Relaxed structures from a DFT study of the aqueous equilibrium [TiO(OH)4]²⁻ + C6H6O2 ⇌ [TiO(C6H4O2)(OH)2]²⁻ + 2 H2O; ligand, in any protonation state: catecholate

They can include metastable forms and fragments. Learned potentials proposed many of the starting structures.

A dissolved species (6 C, 6 H, 5 O and 1 Ti atoms, charge -2, singlet), relaxed in B3LYP-D4 in a continuum of water:
18
pbc="F F F"
Ti 1.625 -1.819 0.14
O 0.304 -0.916 -1.154
C -0.289 0.2 -0.713
C -1.146 1.014 -1.461
C -1.712 2.161 -0.872
C -1.426 2.489 0.455
C -0.566 1.675 1.218
C 0.003 0.536 0.641
O 0.83 -0.318 1.264
H -1.367 0.751 -2.5
H -2.38 2.796 -1.462
H -1.867 3.381 0.908
H -0.336 1.923 2.258
O 1.145 -3.469 -0.786
O 3.139 -1.302 -0.412
O 2.033 -2.751 1.78
H 0.724 -3.352 -1.65
H 1.286 -2.998 2.345

A dissolved species (6 C, 8 H, 6 O and 1 Ti atoms, charge -2, singlet), relaxed in B3LYP-D4 in a continuum of water:
21
pbc="F F F"
Ti 0.646 1.435 1.241
O -0.498 1.107 -0.411
C -0.648 -0.166 -0.785
C -1.367 -0.604 -1.903
C -1.453 -1.98 -2.181
C -0.824 -2.911 -1.349
C -0.098 -2.482 -0.223
C -0.006 -1.116 0.062
O 0.658 -0.582 1.093
H -1.856 0.131 -2.549
H -2.015 -2.319 -3.056
H -0.894 -3.98 -1.57
H 0.398 -3.203 0.434
O -0.798 1.31 2.542
O 2.177 1.742 0.028
O 0.185 3.327 1.154
O 1.975 1.345 2.633
H 2.883 1.255 2.311
H -1.114 2.146 2.912
H 0.738 3.805 0.519
H 1.91 1.741 -0.902

A dissolved species (6 C, 8 H, 6 O and 1 Ti atoms, charge -2, singlet), relaxed in B3LYP-D4 in a continuum of water:
21
pbc="F F F"
Ti -0.726 0.105 2.351
O -0.707 1.016 0.582
C -0.257 0.592 -0.604
C -1.146 0.233 -1.634
C -0.686 -0.181 -2.89
C 0.689 -0.246 -3.137
C 1.592 0.098 -2.124
C 1.14 0.508 -0.864
O 2.056 0.848 0.084
H -2.218 0.296 -1.427
H -1.403 -0.45 -3.67
H 1.064 -0.565 -4.113
H 2.67 0.049 -2.297
O -1.68 -1.383 1.493
O -1.828 1.069 3.199
O -0.066 -1.221 3.651
O 1.13 0.862 2.499
H 1.663 0.876 1.021
H -2.223 -1.107 0.741
H -0.752 -1.813 3.991
H 1.69 0.415 3.149

A dissolved species (6 C, 6 H, 5 O and 1 Ti atoms, charge -2, singlet), relaxed in B3LYP-D4 in a continuum of water:
18
pbc="F F F"
Ti 1.435 -1.878 0.277
O 0.204 -0.948 -1.092
C -0.347 0.208 -0.704
C -1.131 1.044 -1.507
C -1.661 2.233 -0.971
C -1.409 2.583 0.359
C -0.623 1.748 1.176
C -0.091 0.566 0.652
O 0.666 -0.31 1.329
H -1.325 0.763 -2.546
H -2.271 2.884 -1.603
H -1.822 3.508 0.771
H -0.421 2.013 2.218
O 0.982 -3.524 -0.668
O 2.992 -1.43 -0.201
O 1.587 -2.801 1.968
H 0.798 -3.434 -1.614
H 2.437 -3.226 2.155

A dissolved species (6 C, 8 H, 6 O and 1 Ti atoms, charge -2, singlet), relaxed in B3LYP-D4 in a continuum of water:
21
pbc="F F F"
Ti 2.034 0.337 0.229
O 0.567 0.394 -1.175
C -0.662 0.062 -0.767
C -1.805 0.045 -1.573
C -3.043 -0.333 -1.021
C -3.135 -0.692 0.327
C -1.992 -0.677 1.147
C -0.757 -0.302 0.608
O 0.394 -0.24 1.285
H -1.723 0.326 -2.627
H -3.934 -0.346 -1.655
H -4.1 -0.985 0.751
H -2.056 -0.955 2.203
O 3.048 0.398 1.867
O 1.775 2.271 0.501
O 2.476 -1.565 -0.024
O 3.349 0.669 -1.141
H 2.932 1.213 2.378
H 1.147 2.652 -0.129
H 1.876 -2.153 0.456
H 3.612 -0.118 -1.64

A dissolved species (6 C, 6 H, 5 O and 1 Ti atoms, charge -2, singlet), relaxed in B3LYP-D4 in a continuum of water:
18
pbc="F F F"
Ti -0.344 -2.291 -0.022
O -0.867 -0.579 -1.023
C -0.284 0.558 -0.624
C -0.467 1.814 -1.212
C 0.206 2.935 -0.688
C 1.054 2.798 0.413
C 1.244 1.539 1.013
C 0.58 0.42 0.501
O 0.672 -0.827 0.984
H -1.135 1.913 -2.073
H 0.06 3.915 -1.151
H 1.575 3.671 0.816
H 1.906 1.423 1.877
O -2.116 -2.903 -0.556
O -0.337 -3.228 1.682
O 0.768 -3.1 -1.003
H -2.234 -3.864 -0.562
H -0.283 -4.193 1.628

A dissolved species (6 C, 8 H, 6 O and 1 Ti atoms, charge -2, singlet), relaxed in B3LYP-D4 in a continuum of water:
21
pbc="F F F"
Ti 0.847 1.433 1.108
O -0.479 1.116 -0.404
C -0.613 -0.146 -0.82
C -1.474 -0.579 -1.834
C -1.511 -1.941 -2.183
C -0.694 -2.864 -1.521
C 0.174 -2.439 -0.499
C 0.219 -1.087 -0.146
O 0.995 -0.561 0.808
H -2.108 0.149 -2.347
H -2.184 -2.276 -2.977
H -0.728 -3.922 -1.796
H 0.816 -3.153 0.025
O -0.676 1.356 2.367
O 2.414 1.69 -0.02
O 0.583 3.353 0.9
O 1.949 1.282 2.681
H 1.47 1.033 3.484
H -1.527 1.294 1.91
H -0.196 3.66 1.385
H 2.723 2.602 -0.122

A dissolved species with 12 outer waters (6 C, 30 H, 17 O and 1 Ti atoms, charge -2, singlet), relaxed in B3LYP-D4 in a continuum of water:
54
pbc="F F F"
Ti -0.49 -0.023 -0.462
O -1.612 1.008 -1.823
C -2.203 2.142 -1.402
C -2.942 3.015 -2.203
C -3.504 4.169 -1.628
C -3.328 4.441 -0.268
C -2.587 3.563 0.545
C -2.025 2.417 -0.021
O -1.298 1.498 0.638
H -3.076 2.792 -3.265
H -4.082 4.855 -2.253
H -3.768 5.34 0.172
H -2.446 3.766 1.61
O -0.734 -1.568 -1.596
O 1.125 0.494 -0.714
O -0.518 -1.084 1.117
H -1.044 -1.524 -2.526
H -0.48 -0.731 2.034
O 1.513 -2.839 1.014
H 1.633 -3.004 0.051
H 0.741 -2.207 1.056
O -0.291 -0.115 3.739
H 0.514 -0.566 4.079
H 0.013 0.777 3.447
O -1.78 -3.794 -0.438
H -1.543 -3.715 0.497
H -1.413 -2.97 -0.851
O 2.175 0.516 -3.159
H 1.819 0.475 -2.225
H 2.487 -0.381 -3.349
O 1.981 -1.532 4.52
H 2.583 -1.362 3.744
H 2.496 -1.321 5.313
O 3.374 -1.221 2.235
H 3.192 -0.317 1.887
H 2.771 -1.812 1.72
O 2.681 1.275 1.248
H 2.123 1.001 0.454
H 3.377 1.85 0.898
O 1.529 -3.019 -1.769
H 0.706 -2.455 -1.755
H 2.215 -2.447 -2.144
O -1.369 -1.529 -4.346
H -1.021 -0.605 -4.431
H -2.314 -1.458 -4.545
O -0.369 1.008 -4.213
H -0.848 1.088 -3.346
H 0.565 0.844 -3.944
O 1.224 -4.081 3.506
H 1.468 -3.274 4.005
H 1.315 -3.795 2.571
O 0.42 2.297 2.561
H 1.282 2.043 2.164
H -0.238 2.074 1.851

A dissolved species with 12 outer waters (6 C, 30 H, 17 O and 1 Ti atoms, charge -2, singlet), relaxed in B3LYP-D4 in a continuum of water:
54
pbc="F F F"
Ti 0.19 0.17 0.657
O -1.206 0.761 -0.768
C -1.771 1.971 -0.582
C -2.653 2.593 -1.466
C -3.167 3.861 -1.143
C -2.801 4.491 0.05
C -1.913 3.867 0.945
C -1.399 2.608 0.627
O -0.546 1.897 1.39
H -2.931 2.089 -2.396
H -3.856 4.355 -1.833
H -3.204 5.477 0.294
H -1.621 4.353 1.879
O -0.334 -1.631 0.126
O 1.682 0.539 -0.098
O 0.696 -0.318 2.419
H -1.146 -1.715 -0.413
H -0.035 -0.588 3.015
O 4.157 -0.165 0.618
H 3.242 0.139 0.359
H 4.736 0.16 -0.087
O 1.512 -3.057 -1.158
H 0.788 -2.563 -0.673
H 1.125 -3.901 -1.429
O 2.249 -0.701 -2.47
H 2.04 -1.627 -2.225
H 2.118 -0.222 -1.614
O -1.682 -1.66 -4.048
H -1.114 -0.868 -3.861
H -2.271 -1.385 -4.766
O 2.15 -2.6 2.897
H 1.721 -1.725 2.722
H 2.72 -2.754 2.106
O -1.462 -1.543 3.815
H -1.164 -2.326 3.289
H -1.31 -1.789 4.74
O -0.146 0.451 -3.272
H 0.72 0.016 -3.084
H -0.547 0.571 -2.375
O -2.743 -1.362 -1.454
H -2.316 -0.493 -1.258
H -2.473 -1.548 -2.38
O -0.415 -3.473 2.131
H -0.444 -2.842 1.365
H 0.508 -3.365 2.453
O 3.673 -2.893 0.585
H 3.912 -1.937 0.533
H 2.94 -3.004 -0.062
O -0.219 2.557 3.981
H -0.335 2.322 3.023
H 0.326 1.839 4.336
O 1.492 2.7 -1.804
H 1.589 1.97 -1.145
H 0.937 2.297 -2.491

A dissolved species with 12 outer waters (6 C, 32 H, 18 O and 1 Ti atoms, charge -2, singlet), relaxed in B3LYP-D4 in a continuum of water:
57
pbc="F F F"
Ti 0.265 0.746 0.064
O -0.644 0.41 -1.718
C -0.742 -0.867 -2.114
C -1.317 -1.307 -3.31
C -1.35 -2.684 -3.59
C -0.814 -3.607 -2.687
C -0.232 -3.172 -1.484
C -0.199 -1.804 -1.198
O 0.336 -1.255 -0.095
H -1.732 -0.58 -4.012
H -1.8 -3.031 -4.523
H -0.843 -4.676 -2.915
H 0.192 -3.883 -0.771
O -1.351 0.643 1.118
O 1.971 1.021 -0.992
O -0.111 2.657 -0.088
O 1.385 0.691 1.614
H 2.341 0.598 1.465
H -1.585 1.455 1.601
H 0.594 3.176 -0.524
H 1.891 0.654 -1.885
O -2.373 3.729 -1.074
H -1.564 3.313 -0.663
H -3.122 3.255 -0.684
O -3.675 -0.909 4.654
H -3.542 -0.049 5.079
H -2.896 -1.012 4.051
O 2.729 -2.397 0.506
H 3.334 -1.624 0.507
H 1.851 -1.997 0.283
O 0.769 3.817 -3.94
H -0.045 3.273 -3.763
H 1.214 3.373 -4.677
O 2.186 3.662 -1.534
H 2.232 2.684 -1.367
H 1.737 3.735 -2.407
O 4.001 0.088 0.383
H 3.324 0.472 -0.254
H 4.86 0.45 0.123
O 1.77 -3.334 2.922
H 0.857 -3.583 2.651
H 2.196 -3.029 2.084
O -1.559 -1.273 2.958
H -0.693 -1.117 3.41
H -1.545 -0.594 2.224
O 1.003 -0.806 3.852
H 1.157 -0.237 3.052
H 1.346 -1.692 3.587
O -1.467 2.385 -3.356
H -1.15 1.616 -2.813
H -1.914 2.946 -2.683
O -0.889 -3.788 2.137
H -1.221 -2.891 2.402
H -1.384 -4.412 2.687
O -1.169 3.445 2.264
H -1.898 4.044 2.044
H -0.716 3.274 1.398

A dissolved species with 12 outer waters (6 C, 32 H, 18 O and 1 Ti atoms, charge -2, singlet), relaxed in B3LYP-D4 in a continuum of water:
57
pbc="F F F"
Ti 0.654 0.418 -0.638
O -0.585 0.269 -2.22
C -0.901 -0.967 -2.638
C -1.772 -1.265 -3.689
C -2.009 -2.609 -4.027
C -1.38 -3.638 -3.32
C -0.503 -3.346 -2.261
C -0.263 -2.012 -1.918
O 0.541 -1.597 -0.933
H -2.257 -0.452 -4.236
H -2.691 -2.846 -4.848
H -1.57 -4.681 -3.588
H -0.008 -4.144 -1.702
O -0.935 0.366 0.573
O 2.288 0.378 -1.754
O 0.587 2.303 -0.786
O 1.705 0.175 0.971
H 2.652 0.02 0.796
H -1.754 0.557 0.093
H 0.77 2.71 -1.659
H 2.23 -0.278 -2.465
O 0.595 3.421 -3.412
H 0.597 4.39 -3.41
H -0.36 3.169 -3.385
O -1.981 2.443 -3.009
H -2.11 2.908 -2.156
H -1.533 1.596 -2.747
O -1.109 1.68 2.88
H -0.166 1.737 3.162
H -1.054 1.2 2.001
O -2.544 3.85 2.144
H -2.016 3.08 2.483
H -3.469 3.604 2.294
O 1.463 -2.182 2.302
H 1.938 -2.741 1.653
H 1.5 -1.288 1.87
O 1.594 1.365 3.431
H 1.67 0.969 2.525
H 1.473 0.582 4.014
O 1.035 -1.038 4.846
H 1.294 -1.583 4.075
H 0.059 -0.94 4.742
O -1.307 -2.018 1.85
H -0.37 -2.264 2.014
H -1.219 -1.17 1.34
O -1.682 -0.684 4.263
H -1.572 0.218 3.883
H -1.642 -1.255 3.457
O -1.71 3.753 -0.528
H -2.06 3.769 0.39
H -0.877 3.218 -0.489
O 2.671 -3.072 -0.129
H 3.365 -2.384 -0.145
H 1.873 -2.591 -0.469
O 4.199 -0.647 -0.232
H 3.588 -0.217 -0.901
H 5.069 -0.24 -0.357
